Relaxed surfaces of Gd2Ti2O7 (Fd-3m)

Miller indices refer to the conventional cell with roughly a = 10.2 Å. A slab's termination, or an adsorbate's site, needn't be the most stable one. Unless it was free, the lattice is the bulk crystal's, which may come from another functional.

A (110) slab with Cl added as an adsorbate (1 Cl, 12 Gd, 42 O and 12 Ti atoms, net moment 1 μB), relaxed in r2SCAN with the first 46 atoms held:
67
Lattice="7.1967 0 0 0 10.1777 0 0 0 26.1751" pbc="T T F"
O 3.87 1.414 6.196
O 6.921 1.412 6.194
Gd 1.801 2.814 6.519
Ti 5.397 2.354 6.575
O 3.95 3.948 6.805
O 6.845 3.947 6.806
O 1.798 1.459 8.174
O 1.799 4.464 8.171
O 5.398 1.794 8.31
Ti 3.711 4.986 8.309
Ti 7.085 4.984 8.309
O 5.398 5.835 8.282
O 1.799 8.651 8.257
O 5.397 8.977 8.274
Gd 0.034 10.115 8.269
Gd 3.563 10.115 8.268
O 3.94 3.817 9.697
O 6.855 3.817 9.697
O 0.342 6.361 9.697
O 3.257 6.361 9.697
Gd 1.799 2.544 10.038
Ti 5.398 2.544 10.038
Ti 1.799 7.633 10.038
Gd 5.398 7.633 10.038
O 3.94 1.272 10.38
O 6.855 1.272 10.38
O 0.342 8.905 10.38
O 3.257 8.905 10.38
Ti 0 0 11.838
Ti 3.598 0 11.838
O 1.799 0.789 11.838
O 5.398 3.334 11.838
O 1.799 3.817 11.838
Gd 0 5.089 11.838
Gd 3.598 5.089 11.838
O 5.398 6.361 11.838
O 1.799 6.844 11.838
O 5.398 9.389 11.838
O 3.94 1.272 13.295
O 6.855 1.272 13.295
O 0.342 8.905 13.295
O 3.257 8.905 13.295
Gd 1.799 2.544 13.637
Ti 5.398 2.544 13.637
Ti 1.799 7.633 13.637
Gd 5.398 7.633 13.637
O 6.867 3.804 13.921
O 3.26 6.37 13.94
O 3.952 3.816 13.96
O 0.38 6.373 14.033
Ti 7.128 4.95 15.343
O 5.41 5.774 15.335
Gd 3.62 0.001 15.433
O 5.399 1.756 15.376
O 1.793 4.249 15.366
Ti 3.691 5.052 15.412
O 5.402 8.98 15.399
Gd 7.148 0.047 15.457
O 1.802 1.399 15.501
O 1.789 8.646 15.453
O 3.965 3.911 16.847
O 6.865 3.943 16.857
Cl 2.522 6.798 16.931
Ti 5.379 2.371 17.104
Gd 1.797 2.822 17.127
O 3.889 1.385 17.468
O 6.914 1.41 17.459

A (110) slab with Cl added as an adsorbate (1 Cl, 12 Gd, 42 O and 12 Ti atoms, net moment 1 μB), relaxed in r2SCAN with the first 46 atoms held:
67
Lattice="7.1967 0 0 0 10.1777 0 0 0 26.1751" pbc="T T F"
O 3.87 1.414 6.196
O 6.921 1.412 6.194
Gd 1.801 2.814 6.519
Ti 5.397 2.354 6.575
O 3.95 3.948 6.805
O 6.845 3.947 6.806
O 1.798 1.459 8.174
O 1.799 4.464 8.171
O 5.398 1.794 8.31
Ti 3.711 4.986 8.309
Ti 7.085 4.984 8.309
O 5.398 5.835 8.282
O 1.799 8.651 8.257
O 5.397 8.977 8.274
Gd 0.034 10.115 8.269
Gd 3.563 10.115 8.268
O 3.94 3.817 9.697
O 6.855 3.817 9.697
O 0.342 6.361 9.697
O 3.257 6.361 9.697
Gd 1.799 2.544 10.038
Ti 5.398 2.544 10.038
Ti 1.799 7.633 10.038
Gd 5.398 7.633 10.038
O 3.94 1.272 10.38
O 6.855 1.272 10.38
O 0.342 8.905 10.38
O 3.257 8.905 10.38
Ti 0 0 11.838
Ti 3.598 0 11.838
O 1.799 0.789 11.838
O 5.398 3.334 11.838
O 1.799 3.817 11.838
Gd 0 5.089 11.838
Gd 3.598 5.089 11.838
O 5.398 6.361 11.838
O 1.799 6.844 11.838
O 5.398 9.389 11.838
O 3.94 1.272 13.295
O 6.855 1.272 13.295
O 0.342 8.905 13.295
O 3.257 8.905 13.295
Gd 1.799 2.544 13.637
Ti 5.398 2.544 13.637
Ti 1.799 7.633 13.637
Gd 5.398 7.633 13.637
O 3.887 3.794 13.933
O 6.909 3.797 13.932
O 0.346 6.38 13.988
O 3.257 6.376 13.977
Gd 0.009 0.019 15.432
Gd 3.606 0.03 15.448
O 5.401 1.793 15.355
Ti 3.702 4.966 15.357
Ti 7.092 4.965 15.357
O 5.399 5.818 15.356
O 1.826 8.682 15.396
O 5.401 9.005 15.375
O 1.801 1.463 15.494
O 1.8 4.589 15.584
O 3.998 3.878 16.792
O 6.797 3.875 16.793
Ti 5.407 2.349 17.113
Gd 1.805 2.875 17.298
O 3.9 1.357 17.43
O 6.899 1.352 17.432
Cl 1.793 3.594 19.771

A (110) slab with Cl added as an adsorbate (1 Cl, 12 Gd, 42 O and 12 Ti atoms, net moment 1 μB), relaxed in r2SCAN with the first 46 atoms held:
67
Lattice="7.1967 0 0 0 10.1777 0 0 0 26.1751" pbc="T T F"
O 3.87 1.414 6.196
O 6.921 1.412 6.194
Gd 1.801 2.814 6.519
Ti 5.397 2.354 6.575
O 3.95 3.948 6.805
O 6.845 3.947 6.806
O 1.798 1.459 8.174
O 1.799 4.464 8.171
O 5.398 1.794 8.31
Ti 3.711 4.986 8.309
Ti 7.085 4.984 8.309
O 5.398 5.835 8.282
O 1.799 8.651 8.257
O 5.397 8.977 8.274
Gd 0.034 10.115 8.269
Gd 3.563 10.115 8.268
O 3.94 3.817 9.697
O 6.855 3.817 9.697
O 0.342 6.361 9.697
O 3.257 6.361 9.697
Gd 1.799 2.544 10.038
Ti 5.398 2.544 10.038
Ti 1.799 7.633 10.038
Gd 5.398 7.633 10.038
O 3.94 1.272 10.38
O 6.855 1.272 10.38
O 0.342 8.905 10.38
O 3.257 8.905 10.38
Ti 0 0 11.838
Ti 3.598 0 11.838
O 1.799 0.789 11.838
O 5.398 3.334 11.838
O 1.799 3.817 11.838
Gd 0 5.089 11.838
Gd 3.598 5.089 11.838
O 5.398 6.361 11.838
O 1.799 6.844 11.838
O 5.398 9.389 11.838
O 3.94 1.272 13.295
O 6.855 1.272 13.295
O 0.342 8.905 13.295
O 3.257 8.905 13.295
Gd 1.799 2.544 13.637
Ti 5.398 2.544 13.637
Ti 1.799 7.633 13.637
Gd 5.398 7.633 13.637
O 3.893 3.801 13.904
O 6.903 3.8 13.919
O 0.348 6.352 14.004
O 3.254 6.38 13.984
Ti 3.707 4.969 15.319
Ti 7.1 4.969 15.311
O 5.409 5.795 15.347
Gd 3.546 10.08 15.338
O 5.411 1.881 15.392
O 1.791 8.642 15.398
O 5.404 8.986 15.383
Gd 0.033 10.137 15.4
O 1.824 1.468 15.509
O 1.785 4.468 15.493
O 3.926 3.95 16.789
O 6.841 3.904 16.867
Ti 5.592 2.427 17.188
Gd 1.924 2.84 17.184
O 3.833 1.351 17.309
O 6.981 1.356 17.448
Cl 4.499 2.447 19.399

A (110) slab with Cl added as an adsorbate (1 Cl, 12 Gd, 42 O and 12 Ti atoms, net moment 1 μB), relaxed in r2SCAN with the first 46 atoms held:
67
Lattice="7.1967 0 0 0 10.1777 0 0 0 26.1751" pbc="T T F"
O 3.87 1.414 6.196
O 6.921 1.412 6.194
Gd 1.801 2.814 6.519
Ti 5.397 2.354 6.575
O 3.95 3.948 6.805
O 6.845 3.947 6.806
O 1.798 1.459 8.174
O 1.799 4.464 8.171
O 5.398 1.794 8.31
Ti 3.711 4.986 8.309
Ti 7.085 4.984 8.309
O 5.398 5.835 8.282
O 1.799 8.651 8.257
O 5.397 8.977 8.274
Gd 0.034 10.115 8.269
Gd 3.563 10.115 8.268
O 3.94 3.817 9.697
O 6.855 3.817 9.697
O 0.342 6.361 9.697
O 3.257 6.361 9.697
Gd 1.799 2.544 10.038
Ti 5.398 2.544 10.038
Ti 1.799 7.633 10.038
Gd 5.398 7.633 10.038
O 3.94 1.272 10.38
O 6.855 1.272 10.38
O 0.342 8.905 10.38
O 3.257 8.905 10.38
Ti 0 0 11.838
Ti 3.598 0 11.838
O 1.799 0.789 11.838
O 5.398 3.334 11.838
O 1.799 3.817 11.838
Gd 0 5.089 11.838
Gd 3.598 5.089 11.838
O 5.398 6.361 11.838
O 1.799 6.844 11.838
O 5.398 9.389 11.838
O 3.94 1.272 13.295
O 6.855 1.272 13.295
O 0.342 8.905 13.295
O 3.257 8.905 13.295
Gd 1.799 2.544 13.637
Ti 5.398 2.544 13.637
Ti 1.799 7.633 13.637
Gd 5.398 7.633 13.637
O 3.892 3.801 13.92
O 6.904 3.801 13.904
O 0.344 6.381 13.985
O 3.25 6.353 14.004
Ti 3.697 4.971 15.312
Ti 7.09 4.97 15.318
O 5.385 5.798 15.346
Gd 0.061 10.074 15.344
O 5.376 1.884 15.393
O 1.81 8.645 15.4
O 5.395 8.987 15.384
Gd 3.572 10.142 15.399
O 1.782 1.471 15.511
O 1.812 4.473 15.498
O 6.863 3.952 16.786
O 3.955 3.907 16.869
Ti 5.204 2.431 17.186
Gd 1.666 2.841 17.186
O 6.957 1.354 17.314
O 3.821 1.359 17.46
Cl 6.361 2.451 19.39

A (110) slab with Cl added as an adsorbate (1 Cl, 12 Gd, 42 O and 12 Ti atoms, net moment 1 μB), relaxed in r2SCAN with the first 46 atoms held:
67
Lattice="7.1967 0 0 0 10.1777 0 0 0 26.1751" pbc="T T F"
O 3.87 1.414 6.196
O 6.921 1.412 6.194
Gd 1.801 2.814 6.519
Ti 5.397 2.354 6.575
O 3.95 3.948 6.805
O 6.845 3.947 6.806
O 1.798 1.459 8.174
O 1.799 4.464 8.171
O 5.398 1.794 8.31
Ti 3.711 4.986 8.309
Ti 7.085 4.984 8.309
O 5.398 5.835 8.282
O 1.799 8.651 8.257
O 5.397 8.977 8.274
Gd 0.034 10.115 8.269
Gd 3.563 10.115 8.268
O 3.94 3.817 9.697
O 6.855 3.817 9.697
O 0.342 6.361 9.697
O 3.257 6.361 9.697
Gd 1.799 2.544 10.038
Ti 5.398 2.544 10.038
Ti 1.799 7.633 10.038
Gd 5.398 7.633 10.038
O 3.94 1.272 10.38
O 6.855 1.272 10.38
O 0.342 8.905 10.38
O 3.257 8.905 10.38
Ti 0 0 11.838
Ti 3.598 0 11.838
O 1.799 0.789 11.838
O 5.398 3.334 11.838
O 1.799 3.817 11.838
Gd 0 5.089 11.838
Gd 3.598 5.089 11.838
O 5.398 6.361 11.838
O 1.799 6.844 11.838
O 5.398 9.389 11.838
O 3.94 1.272 13.295
O 6.855 1.272 13.295
O 0.342 8.905 13.295
O 3.257 8.905 13.295
Gd 1.799 2.544 13.637
Ti 5.398 2.544 13.637
Ti 1.799 7.633 13.637
Gd 5.398 7.633 13.637
O 3.904 3.808 13.932
O 6.891 3.808 13.931
O 0.367 6.384 14.029
O 3.232 6.384 14.03
Ti 3.7 4.982 15.337
Ti 7.093 4.983 15.337
O 5.397 5.813 15.316
O 5.396 1.837 15.399
O 1.797 8.742 15.353
O 5.396 9.02 15.416
O 1.798 1.507 15.534
O 1.8 4.452 15.491
Gd 3.595 0.021 15.613
Gd 7.191 0.029 15.62
O 3.955 4.022 16.88
O 6.841 4.024 16.88
Ti 5.393 2.48 17.119
Gd 1.796 2.86 17.193
O 3.889 1.525 17.515
O 6.907 1.529 17.513
Cl 1.794 9.093 17.696

A (110) slab (12 Gd, 42 O and 12 Ti atoms), relaxed in r2SCAN with the first 46 atoms held:
66
Lattice="7.1967 0 0 0 10.1777 0 0 0 26.1751" pbc="T T F"
O 3.87 1.414 6.196
O 6.921 1.412 6.194
Gd 1.801 2.814 6.519
Ti 5.397 2.354 6.575
O 3.95 3.948 6.805
O 6.845 3.947 6.806
O 1.798 1.459 8.174
O 1.799 4.464 8.171
O 5.398 1.794 8.31
Ti 3.711 4.986 8.309
Ti 7.085 4.984 8.309
O 5.398 5.835 8.282
O 1.799 8.651 8.257
O 5.397 8.977 8.274
Gd 0.034 10.115 8.269
Gd 3.563 10.115 8.268
O 3.94 3.817 9.697
O 6.855 3.817 9.697
O 0.342 6.361 9.697
O 3.257 6.361 9.697
Gd 1.799 2.544 10.038
Ti 5.398 2.544 10.038
Ti 1.799 7.633 10.038
Gd 5.398 7.633 10.038
O 3.94 1.272 10.38
O 6.855 1.272 10.38
O 0.342 8.905 10.38
O 3.257 8.905 10.38
Ti 0 0 11.838
Ti 3.598 0 11.838
O 1.799 0.789 11.838
O 5.398 3.334 11.838
O 1.799 3.817 11.838
Gd 0 5.089 11.838
Gd 3.598 5.089 11.838
O 5.398 6.361 11.838
O 1.799 6.844 11.838
O 5.398 9.389 11.838
O 3.94 1.272 13.295
O 6.855 1.272 13.295
O 0.342 8.905 13.295
O 3.257 8.905 13.295
Gd 1.799 2.544 13.637
Ti 5.398 2.544 13.637
Ti 1.799 7.633 13.637
Gd 5.398 7.633 13.637
O 3.904 3.793 13.927
O 6.892 3.793 13.927
O 0.351 6.361 14.008
O 3.245 6.361 14.009
Ti 3.706 4.957 15.34
Ti 7.091 4.957 15.339
O 5.397 5.79 15.35
O 5.398 1.803 15.363
O 1.799 8.656 15.418
O 5.397 8.97 15.402
Gd 0.036 10.111 15.402
Gd 3.562 10.112 15.404
O 1.799 1.448 15.503
O 1.798 4.427 15.483
O 3.948 3.939 16.857
O 6.845 3.94 16.857
Ti 5.398 2.353 17.101
Gd 1.798 2.8 17.155
O 3.874 1.411 17.481
O 6.924 1.412 17.482
